Relaxed structures from a DFT study of a regular O atom near the interface of amorphous HfO2 on amorphous InGaZnO4

They can include metastable forms and reference structures, such as a clean host or a free molecule. Learned potentials proposed many of the starting structures, and made any amorphous part.

A reaction's end (Ga20HHf40In20O160Zn20, charge +1), relaxed in r2SCAN:
261
Lattice="11 0 0 0 11 0 0 0 26.3517" pbc="T T T"
O 7.91 1.07 0.058
O 6.028 8.41 0.097
In 1.707 9.361 0.197
O 4.358 5.712 0.433
O 5.188 0.105 0.495
Ga 0.851 4.308 0.675
O 3.405 8.29 0.681
In 9.616 2.068 0.919
O 10.4 5.618 0.923
Zn 5.196 2.048 0.987
O 0.198 8.008 1.092
O 7.626 9.771 1.516
Zn 6.952 7.489 1.564
O 7.158 5.405 1.667
In 9.678 9.512 1.829
In 4.817 9.57 1.815
O 0.664 2.8 1.938
Zn 7.224 0.592 1.999
In 1.868 1.054 1.971
O 1.809 5.284 1.997
O 0.763 10.287 1.958
O 3.644 2.157 2.227
Ga 8.95 5.507 2.231
In 3.639 6.576 2.187
O 8.754 7.44 2.289
O 6.584 2.416 2.365
Ga 0.61 6.731 2.372
O 9.238 0.82 2.679
O 9.22 3.677 2.722
O 5.345 7.756 2.778
Zn 3.006 3.787 2.937
Zn 6.194 4.218 2.917
O 3.18 10.469 2.893
O 1.991 7.701 3.09
O 5.848 10.859 3.395
O 4.526 4.92 3.494
Ga 1.681 9.453 3.502
O 10.449 5.981 3.637
Zn 4.266 0.959 3.736
In 0.15 3.977 3.697
Zn 8.086 2.387 3.777
O 10.359 9.183 3.893
O 1.086 0.984 4.233
O 7.641 5.982 4.514
In 9.107 7.563 4.528
In 10.159 0.156 4.578
O 2.008 4.035 4.588
In 5.78 7.204 4.752
Ga 6.843 10.395 4.84
H 0.328 2.092 4.957
O 6.797 3.263 5.027
O 3.667 6.865 4.974
O 7.306 8.667 4.974
O 8.207 0.701 5.223
O 10.536 2.689 5.269
O 2.08 9.478 5.343
O 3.753 1.728 5.416
In 3.631 4.862 5.591
Ga 7.257 4.812 5.889
In 2.047 0.593 6.103
Zn 5.437 2.185 6.083
Ga 3.009 8.079 6.137
O 6.001 0.109 6.329
O 5.64 5.615 6.324
O 9.896 7.52 6.489
O 10.967 10.7 6.502
O 4.783 8.491 6.709
Zn 0.357 8.78 6.851
Ga 7.755 0.999 7.086
Ga 10.724 3.117 7.095
O 8.352 4.894 7.377
O 1.829 7.498 7.402
O 0.089 4.837 7.521
Ga 4.904 10.157 7.479
O 3.263 4.527 7.605
Ga 9.726 6.139 7.644
O 1.03 1.897 7.658
O 9.23 2.199 7.735
O 6.494 2.273 7.698
Zn 5.573 6.977 7.738
O 3.139 10.666 7.693
O 8.471 10.614 8.064
Zn 1.763 5.687 8.158
In 10.41 0.401 8.452
O 7.232 7.275 8.676
In 7.814 3.485 8.933
O 0.594 9.559 8.868
O 5.767 10.435 9.045
Zn 2.075 2.257 9.198
Ga 4.214 4.543 9.28
O 4.53 6.448 9.266
In 7.569 9.203 9.264
Ga 2.388 9.985 9.278
O 10.256 6.736 9.362
Zn 5.529 1.403 9.459
O 3.972 2.681 9.554
O 6.118 4.481 10.017
O 3.671 8.903 10.001
O 2.417 5.416 10.133
Ga 10.895 8.387 10.136
O 2.197 0.462 10.301
O 7.212 1.961 10.271
O 10.121 0.961 10.41
O 9.068 3.987 10.557
In 6.351 6.598 10.561
Ga 3.177 7.153 10.573
O 9.261 9.091 10.626
Ga 9.654 5.713 10.797
O 1.379 2.754 10.962
O 1.415 7.928 11.084
O 6.489 8.768 11.08
Ga 4.933 9.848 11.12
O 5.095 0.675 11.325
In 8.343 0.641 11.363
Zn 0.678 0.628 11.569
In 3.425 1.839 11.602
O 8.197 6.445 11.625
Zn 6.76 3.322 11.709
Ga 1.724 4.411 11.66
O 0.02 5.218 11.913
O 4.566 6.749 11.891
O 3.523 3.921 12.136
In 9.869 3.23 12.437
O 0.278 9.947 12.542
In 8.578 8.452 12.574
O 4.228 9.411 12.784
O 7.945 2.167 12.876
Ga 4.484 5.228 12.895
Ga 1.068 8.331 12.976
O 8.04 10.501 13.02
O 6.203 4.522 13.143
O 10.787 1.558 13.189
O 2.649 1 13.329
O 2.023 6.688 13.444
O 10.398 7.486 13.355
Zn 5.514 8.242 13.487
O 1.197 3.916 13.589
Zn 7.77 5.784 13.716
O 7.212 7.612 13.847
O 9.398 4.598 13.976
Zn 10.301 10.717 13.955
Hf 0.23 5.721 14.128
Zn 3.291 10.312 14.165
Hf 1.439 2.12 14.465
Hf 7.424 0.959 14.612
O 4.269 5.511 14.72
O 1.852 8.853 14.735
O 5.657 2.248 15.05
Hf 2.994 7.126 15.268
O 4.708 8.215 15.318
Hf 5.679 4.224 15.395
O 8.979 10.874 15.37
O 0.678 0.309 15.508
O 8.435 2.351 15.704
O 7.35 5.196 15.674
O 6.098 10.826 15.719
O 2.888 2.615 15.84
O 1.649 5.649 15.825
O 0.097 2.789 15.92
O 10.199 6.01 15.906
O 3.357 10.726 16.065
Hf 9.193 4.259 16.189
Hf 4.529 1.259 16.514
Hf 10.004 1.152 16.56
Hf 1.305 9.729 16.711
Hf 5.842 9.036 16.768
O 7.515 8.037 16.913
O 2.401 7.848 17.132
O 10.805 8.253 17.122
O 5.383 4.266 17.327
Hf 0.599 6.406 17.439
Hf 1.767 3.346 17.472
O 10.886 4.331 17.645
O 10.478 10.596 17.811
O 5.087 7.397 17.9
O 5.852 1.463 18.03
O 8.308 4.606 17.957
Hf 6.743 6.097 18.131
Hf 9.037 8.744 18.121
O 9.326 1.978 18.28
O 3.469 2.268 18.257
O 2.246 10.252 18.35
O 2.114 5.133 18.55
O 5.1 9.913 18.519
O 7.954 10.392 18.544
O 1.025 1.97 18.649
Hf 3.545 8.488 18.998
Hf 5.211 3.208 19.141
O 8.113 7.174 19.184
Hf 9.822 3.777 19.293
O 10.587 6.114 19.312
Hf 9.662 0.418 19.622
Hf 6.304 0.242 19.731
Hf 2.553 0.835 19.669
O 5.838 5.281 19.689
O 1.664 7.758 19.678
O 9.973 8.903 19.966
O 6.836 2.499 20.157
O 4.554 1.264 20.369
Hf 1.381 5.75 20.364
O 8.637 4.779 20.542
O 0.5 0.156 20.603
O 4.264 7.587 20.648
O 2.988 9.915 20.61
O 9.691 2.193 20.732
O 0.422 4.02 20.724
O 4.152 3.822 20.777
O 8.103 0.159 20.907
Hf 9.252 6.699 20.893
Hf 0.795 9.109 21.016
O 2.262 1.976 21.381
O 5.973 9.915 21.434
Hf 4.668 5.711 21.566
Hf 7.523 3.54 21.717
O 0.155 7.01 21.745
O 7.882 7.816 21.849
Hf 0.368 2.224 21.856
O 2.547 5.924 21.978
Hf 4.169 9.219 22.242
Hf 4.116 2.321 22.303
O 6.499 5.202 22.28
Hf 7.88 9.765 22.369
O 2.07 8.677 22.594
O 10.052 9.532 22.557
O 4.035 0.218 22.84
O 6.159 2.417 22.879
O 8.94 5.644 22.866
O 5.066 7.392 23.093
O 8.74 2.856 23.196
O 4.138 4.272 23.198
O 0.595 0.797 23.45
Hf 1.52 6.949 23.43
O 0.413 3.377 23.514
Hf 7.229 6.72 23.557
O 8.501 0.116 24.002
O 7.236 8.766 24.105
O 3.239 2.101 24.289
Hf 9.684 4.394 24.291
Hf 10.384 10.396 24.34
Hf 7.337 1.98 24.54
O 3.929 9.272 24.519
O 6.112 0.312 24.589
O 0.085 6 24.598
O 2.932 6.33 24.702
Hf 4.121 0.244 24.866
O 5.86 5.841 24.878
O 0.597 8.623 24.864
Hf 1.196 2.041 24.99
Hf 3.979 4.348 25.155
O 8.459 6.392 25.271
Hf 4.553 7.423 25.302
O 8.183 3.643 25.499
O 5.532 3.078 25.741
Hf 10.139 7.266 25.834
Hf 7.264 10.012 25.77
O 10.828 0.746 25.941
O 10.691 3.316 25.908
O 9.291 9.25 25.889
O 2.236 3.674 25.986
O 2.393 0.391 26.155
Zn 6.807 4.803 26.221

A reaction's end (Ga20HHf40In20O160Zn20, charge +1), relaxed in r2SCAN:
261
Lattice="11 0 0 0 11 0 0 0 26.3517" pbc="T T T"
O 7.892 1.064 0.07
O 6.051 8.413 0.126
In 1.725 9.323 0.206
O 4.385 5.705 0.44
O 5.189 0.097 0.474
Ga 0.88 4.315 0.703
O 3.43 8.278 0.685
In 9.563 2.156 0.892
Zn 5.274 2.032 0.992
O 10.431 5.653 0.952
O 0.202 8.037 1.121
Zn 6.98 7.53 1.617
O 7.641 9.794 1.551
O 7.165 5.448 1.702
In 1.942 1.053 1.792
In 4.844 9.577 1.821
In 9.708 9.597 1.878
O 0.729 2.807 1.962
O 1.849 5.307 1.994
O 0.789 10.329 1.954
Zn 7.28 0.613 2.074
O 3.689 2.14 2.203
In 3.654 6.582 2.195
Ga 8.964 5.537 2.259
O 8.794 7.481 2.333
O 6.644 2.432 2.369
Ga 0.606 6.714 2.379
O 9.215 3.682 2.626
O 9.302 0.853 2.666
Zn 2.965 3.78 2.837
O 5.347 7.759 2.805
Zn 6.196 4.214 2.929
O 3.181 10.459 2.854
O 1.98 7.702 3.096
O 5.842 10.867 3.399
O 4.491 4.868 3.476
Ga 1.673 9.454 3.487
Zn 4.23 0.934 3.743
O 10.459 5.955 3.659
In 0.061 3.897 3.76
Zn 8.154 2.464 3.868
O 10.395 9.337 3.948
O 1.305 1.097 4.226
H 1.55 2.049 4.367
O 7.67 5.994 4.527
In 9.131 7.627 4.528
In 10.217 0.418 4.611
O 1.982 3.808 4.555
In 5.777 7.196 4.775
Ga 6.846 10.389 4.837
O 6.762 3.283 5.024
O 3.637 6.803 4.957
O 7.3 8.661 4.973
O 8.182 0.684 5.229
O 10.149 2.688 5.187
O 2.113 9.504 5.326
O 3.757 1.698 5.444
In 3.613 4.784 5.539
Ga 7.262 4.82 5.89
Zn 5.449 2.164 6.077
Ga 2.984 8.044 6.098
In 2.081 0.57 6.209
O 5.989 0.075 6.334
O 5.628 5.6 6.306
O 9.886 7.534 6.489
O 0.014 10.748 6.478
O 4.762 8.452 6.679
Zn 0.341 8.803 6.82
Ga 10.618 3.077 6.94
Ga 7.742 0.961 7.095
O 0.074 4.793 7.401
O 8.336 4.884 7.39
O 1.794 7.479 7.358
Ga 4.915 10.103 7.483
O 0.99 1.935 7.611
O 3.25 4.512 7.564
Ga 9.741 6.104 7.595
O 6.476 2.238 7.707
Zn 5.547 6.942 7.73
O 3.162 10.629 7.741
O 9.198 2.161 7.764
O 8.492 10.568 8.044
Zn 1.731 5.652 8.096
In 10.405 0.41 8.456
O 7.194 7.26 8.677
O 0.581 9.544 8.84
In 7.793 3.462 8.932
O 5.782 10.403 9.042
Zn 1.999 2.297 9.18
Ga 4.186 4.525 9.257
O 4.499 6.428 9.252
O 10.26 6.682 9.327
In 7.577 9.178 9.261
Ga 2.368 9.964 9.309
Zn 5.496 1.384 9.439
O 3.921 2.667 9.527
O 6.089 4.465 10.001
O 3.66 8.887 10.014
O 2.378 5.399 10.097
Ga 10.886 8.34 10.089
O 2.129 0.469 10.278
O 7.168 1.952 10.283
O 10.083 0.935 10.42
O 9.04 3.964 10.566
In 6.327 6.581 10.555
Ga 3.155 7.127 10.555
O 9.267 9.039 10.613
Ga 9.632 5.69 10.778
O 1.332 2.757 10.956
O 1.399 7.923 11.064
O 6.493 8.756 11.089
Ga 4.931 9.825 11.121
O 5.041 0.657 11.289
In 8.302 0.637 11.37
Zn 0.639 0.61 11.575
In 3.379 1.832 11.571
Ga 1.699 4.413 11.645
O 8.18 6.426 11.613
Zn 6.738 3.317 11.707
O 10.998 5.218 11.906
O 4.543 6.733 11.875
O 3.498 3.917 12.112
In 9.858 3.219 12.436
In 8.572 8.435 12.562
O 0.27 9.941 12.559
O 4.238 9.406 12.796
O 7.924 2.159 12.886
Ga 4.46 5.216 12.887
Ga 1.053 8.322 12.966
O 8.045 10.488 13.029
O 6.182 4.515 13.138
O 10.773 1.551 13.2
O 2.637 1.002 13.32
O 2.011 6.687 13.434
O 10.386 7.478 13.356
Zn 5.52 8.241 13.503
O 1.184 3.913 13.584
Zn 7.76 5.767 13.705
O 7.213 7.597 13.846
O 9.39 4.588 13.978
Zn 10.281 10.707 13.963
Hf 0.218 5.717 14.124
Zn 3.279 10.315 14.158
Hf 1.43 2.119 14.463
Hf 7.42 0.96 14.625
O 4.253 5.508 14.712
O 1.847 8.851 14.733
O 5.653 2.251 15.062
Hf 2.984 7.129 15.262
O 4.708 8.204 15.329
Hf 5.666 4.228 15.398
O 8.97 10.873 15.387
O 0.671 0.309 15.515
O 8.431 2.349 15.716
O 7.343 5.186 15.667
O 6.09 10.825 15.724
O 2.88 2.613 15.841
O 1.641 5.654 15.82
O 0.094 2.79 15.926
O 10.191 6.01 15.906
O 3.349 10.724 16.06
Hf 9.185 4.26 16.192
Hf 4.522 1.257 16.518
Hf 10.002 1.153 16.57
Hf 1.307 9.729 16.712
Hf 5.838 9.037 16.775
O 7.515 8.047 16.924
O 2.399 7.848 17.133
O 10.801 8.257 17.127
O 5.378 4.276 17.333
Hf 0.594 6.407 17.437
Hf 1.762 3.347 17.474
O 10.882 4.336 17.646
O 10.475 10.601 17.827
O 5.087 7.402 17.915
O 5.849 1.465 18.032
O 8.305 4.619 17.962
Hf 6.743 6.106 18.146
Hf 9.039 8.753 18.133
O 9.332 1.991 18.292
O 3.467 2.272 18.259
O 2.248 10.256 18.351
O 2.111 5.139 18.548
O 5.099 9.918 18.524
O 7.958 10.403 18.561
O 1.025 1.973 18.656
Hf 3.544 8.492 19.004
Hf 5.21 3.21 19.142
O 8.112 7.183 19.193
Hf 9.82 3.798 19.301
O 10.588 6.118 19.318
Hf 9.658 0.435 19.632
Hf 6.305 0.247 19.739
Hf 2.554 0.838 19.672
O 5.841 5.285 19.7
O 1.667 7.766 19.686
O 9.978 8.894 19.981
O 6.837 2.498 20.153
O 4.554 1.269 20.369
Hf 1.388 5.761 20.366
O 0.495 0.167 20.61
O 8.64 4.795 20.558
O 2.985 9.919 20.616
O 0.43 4.028 20.718
O 4.266 7.594 20.658
O 9.674 2.216 20.754
O 4.16 3.826 20.784
O 8.106 0.169 20.923
Hf 9.261 6.72 20.904
Hf 0.798 9.117 21.03
O 2.265 1.985 21.381
O 5.978 9.922 21.443
Hf 4.681 5.714 21.578
Hf 7.527 3.536 21.717
Hf 0.372 2.24 21.849
O 0.169 7.019 21.752
O 7.885 7.837 21.856
O 2.555 5.923 21.984
Hf 4.178 9.214 22.242
Hf 4.122 2.327 22.304
O 6.518 5.203 22.288
Hf 7.884 9.784 22.391
O 2.079 8.68 22.606
O 10.058 9.546 22.576
O 4.035 0.218 22.832
O 6.16 2.414 22.875
O 8.966 5.686 22.878
O 5.089 7.387 23.095
O 8.712 2.909 23.242
O 4.155 4.28 23.208
O 0.594 0.819 23.442
Hf 1.534 6.95 23.439
O 0.404 3.402 23.507
Hf 7.247 6.731 23.558
O 8.514 0.137 24.013
O 7.257 8.768 24.13
O 3.248 2.108 24.287
Hf 9.682 4.435 24.325
Hf 10.39 10.424 24.357
O 3.957 9.265 24.516
O 6.127 0.309 24.573
Hf 7.317 2.002 24.566
O 0.1 6.026 24.62
O 2.956 6.336 24.709
Hf 4.135 0.24 24.85
O 5.892 5.842 24.889
O 0.602 8.637 24.875
Hf 1.192 2.082 24.964
Hf 4.011 4.346 25.168
O 8.488 6.362 25.291
Hf 4.582 7.421 25.311
O 8.231 3.622 25.593
O 5.571 3.064 25.724
Hf 7.272 10.03 25.796
O 10.826 0.812 25.938
O 10.732 3.371 25.912
Hf 10.15 7.298 25.858
O 9.302 9.276 25.912
O 2.275 3.662 26.015
O 2.389 0.356 26.105
Zn 6.859 4.844 26.246

A reaction's end (Ga20HHf40In20O160Zn20, charge +1), relaxed in r2SCAN:
261
Lattice="11 0 0 0 11 0 0 0 26.3517" pbc="T T T"
O 7.862 1.032 0.066
O 6.055 8.396 0.111
In 1.725 9.322 0.213
O 5.18 0.093 0.465
O 4.38 5.712 0.453
Ga 0.902 4.338 0.725
O 3.434 8.273 0.668
In 9.516 2.179 0.861
O 10.442 5.628 0.946
Zn 5.26 2.027 0.972
O 0.211 7.99 1.106
O 7.64 9.756 1.537
Zn 7.017 7.522 1.601
O 7.218 5.442 1.687
In 4.842 9.562 1.793
In 9.708 9.571 1.843
O 0.749 10.311 1.848
In 1.897 1.041 1.886
Zn 7.273 0.596 2.04
O 0.805 2.851 2.007
O 1.871 5.341 2.039
O 3.686 2.14 2.202
In 3.643 6.643 2.205
Ga 9.021 5.505 2.274
O 8.826 7.449 2.345
O 6.62 2.439 2.358
Ga 0.63 6.754 2.439
O 9.245 0.872 2.646
O 9.261 3.658 2.65
Zn 3.018 3.82 2.792
O 5.385 7.768 2.784
O 3.195 10.427 2.847
Zn 6.189 4.247 2.857
O 1.957 7.821 3.113
O 5.861 10.869 3.367
O 4.521 4.918 3.465
Ga 1.576 9.604 3.562
Zn 4.252 0.899 3.652
O 10.514 5.894 3.684
Zn 8.125 2.48 3.808
In 0.179 3.822 3.806
O 10.351 9.314 3.918
O 1.219 0.627 4.127
O 7.683 6.025 4.529
In 9.146 7.627 4.528
In 10.163 0.398 4.579
O 2.171 3.766 4.622
In 5.817 7.254 4.758
Ga 6.822 10.422 4.844
O 3.673 6.892 4.909
H 2.997 2.545 5.043
O 6.749 3.317 5.01
O 7.318 8.71 5.016
O 8.136 0.728 5.242
O 10.236 2.644 5.208
O 3.637 1.789 5.351
O 2.013 9.411 5.438
In 3.692 4.93 5.551
Ga 7.271 4.849 5.88
Zn 5.451 2.201 6.017
In 1.89 0.497 6.146
Ga 2.994 8.03 6.14
O 5.802 0.174 6.21
O 5.654 5.671 6.303
O 9.906 7.507 6.484
O 10.874 10.713 6.505
O 4.758 8.491 6.698
Zn 0.362 8.768 6.803
Ga 10.632 3.054 6.962
Ga 7.754 1.037 7.093
O 0.086 4.768 7.42
O 8.335 4.889 7.386
O 1.826 7.417 7.398
Ga 4.856 10.171 7.442
O 3.3 4.499 7.546
O 0.981 1.894 7.617
Ga 9.76 6.089 7.598
O 6.449 2.265 7.68
Zn 5.552 6.998 7.747
O 3.106 10.713 7.703
O 9.187 2.184 7.783
O 8.415 10.607 8.04
Zn 1.748 5.599 8.113
In 10.359 0.374 8.469
O 7.197 7.272 8.691
O 0.581 9.528 8.827
In 7.773 3.487 8.936
O 5.748 10.438 8.985
Zn 2.008 2.252 9.177
O 4.494 6.44 9.247
Ga 4.194 4.528 9.259
O 10.257 6.667 9.331
In 7.535 9.203 9.255
Ga 2.361 9.983 9.277
Zn 5.479 1.386 9.438
O 3.918 2.668 9.535
O 6.082 4.48 10.001
O 3.644 8.9 9.994
O 2.389 5.381 10.095
Ga 10.882 8.33 10.079
O 2.13 0.457 10.291
O 7.15 1.963 10.272
O 10.067 0.926 10.422
Ga 3.145 7.13 10.537
O 9.007 3.968 10.588
In 6.318 6.598 10.563
O 9.257 9.039 10.587
Ga 9.62 5.691 10.788
O 1.333 2.748 10.949
O 1.392 7.907 11.062
O 6.463 8.782 11.074
Ga 4.891 9.825 11.134
O 5.036 0.651 11.293
In 8.278 0.65 11.37
Zn 0.63 0.605 11.575
In 3.377 1.834 11.581
Ga 1.695 4.403 11.641
O 8.172 6.442 11.615
Zn 6.747 3.337 11.709
O 10.994 5.209 11.903
O 4.529 6.737 11.865
O 3.49 3.915 12.129
In 9.853 3.221 12.45
In 8.584 8.447 12.553
O 0.253 9.931 12.554
O 4.212 9.394 12.805
O 7.915 2.164 12.886
Ga 4.452 5.226 12.887
Ga 1.05 8.316 12.963
O 8.034 10.491 13.023
O 6.179 4.532 13.136
O 10.767 1.545 13.197
O 2.627 0.997 13.322
O 2.006 6.683 13.437
O 10.382 7.471 13.352
Zn 5.521 8.262 13.518
O 1.169 3.905 13.584
Zn 7.755 5.784 13.716
O 7.216 7.618 13.839
O 9.38 4.594 13.981
Zn 10.28 10.706 13.966
Hf 0.217 5.713 14.128
Zn 3.262 10.314 14.168
Hf 1.424 2.114 14.469
Hf 7.413 0.959 14.627
O 4.252 5.513 14.714
O 1.838 8.848 14.734
O 5.648 2.252 15.059
Hf 2.98 7.13 15.265
O 4.704 8.208 15.336
Hf 5.662 4.229 15.398
O 8.964 10.871 15.384
O 0.664 0.305 15.515
O 8.424 2.347 15.719
O 7.339 5.191 15.673
O 6.084 10.822 15.722
O 2.874 2.612 15.84
O 1.64 5.651 15.822
O 0.083 2.786 15.925
O 10.191 6.006 15.909
O 3.341 10.728 16.066
Hf 9.183 4.258 16.197
Hf 4.519 1.258 16.519
Hf 9.995 1.149 16.574
Hf 1.299 9.726 16.718
Hf 5.839 9.034 16.784
O 7.513 8.039 16.926
O 2.395 7.845 17.134
O 10.799 8.25 17.13
O 5.373 4.268 17.331
Hf 0.594 6.402 17.443
Hf 1.76 3.343 17.478
O 10.881 4.33 17.649
O 10.474 10.595 17.824
O 5.087 7.398 17.916
O 5.846 1.46 18.031
O 8.304 4.609 17.965
Hf 6.744 6.1 18.146
Hf 9.037 8.745 18.137
O 9.328 1.98 18.3
O 3.465 2.268 18.259
O 2.242 10.249 18.355
O 2.111 5.133 18.55
O 5.096 9.914 18.527
O 7.954 10.394 18.558
O 1.022 1.968 18.656
Hf 3.542 8.486 19.008
Hf 5.21 3.204 19.144
O 8.116 7.173 19.195
Hf 9.824 3.783 19.307
O 10.589 6.111 19.321
Hf 9.661 0.422 19.639
Hf 6.304 0.242 19.743
Hf 2.554 0.832 19.675
O 5.842 5.278 19.698
O 1.665 7.757 19.686
O 9.978 8.904 19.978
O 6.837 2.488 20.154
O 4.553 1.263 20.369
Hf 1.388 5.751 20.371
O 0.501 0.162 20.614
O 8.64 4.779 20.559
O 2.988 9.912 20.615
O 0.429 4.018 20.725
O 4.265 7.586 20.659
O 9.678 2.203 20.765
O 4.159 3.82 20.785
O 8.104 0.161 20.922
Hf 9.263 6.7 20.908
Hf 0.799 9.111 21.032
O 2.266 1.983 21.379
O 5.979 9.914 21.444
Hf 4.68 5.707 21.581
Hf 7.527 3.523 21.721
O 0.169 7.013 21.753
Hf 0.377 2.224 21.862
O 7.889 7.819 21.854
O 2.556 5.918 21.985
Hf 4.179 9.21 22.246
Hf 4.118 2.322 22.31
O 6.52 5.191 22.285
Hf 7.89 9.769 22.387
O 2.08 8.674 22.603
O 10.062 9.544 22.569
O 4.023 0.212 22.834
O 6.155 2.4 22.869
O 8.972 5.665 22.885
O 5.093 7.376 23.096
O 4.158 4.277 23.21
O 8.695 2.905 23.26
Hf 1.537 6.946 23.442
O 0.612 0.807 23.453
O 0.398 3.385 23.519
Hf 7.253 6.712 23.555
O 8.508 0.116 24.012
O 7.266 8.745 24.121
O 3.253 2.11 24.29
Hf 9.7 4.41 24.336
Hf 10.394 10.416 24.358
O 3.953 9.255 24.515
O 6.116 0.286 24.56
Hf 7.298 1.98 24.568
O 0.105 6.01 24.613
O 2.959 6.325 24.706
Hf 4.119 0.233 24.854
O 5.894 5.822 24.89
O 0.606 8.626 24.874
Hf 1.202 2.067 24.996
Hf 4.024 4.345 25.174
O 8.488 6.319 25.299
Hf 4.582 7.409 25.308
O 8.269 3.566 25.639
O 5.586 3.051 25.708
Hf 7.272 10.007 25.779
O 10.782 0.824 25.92
O 10.767 3.367 25.938
Hf 10.16 7.272 25.859
O 9.302 9.249 25.902
O 2.291 3.673 26.033
O 2.377 0.382 26.115
Zn 6.924 4.86 26.224
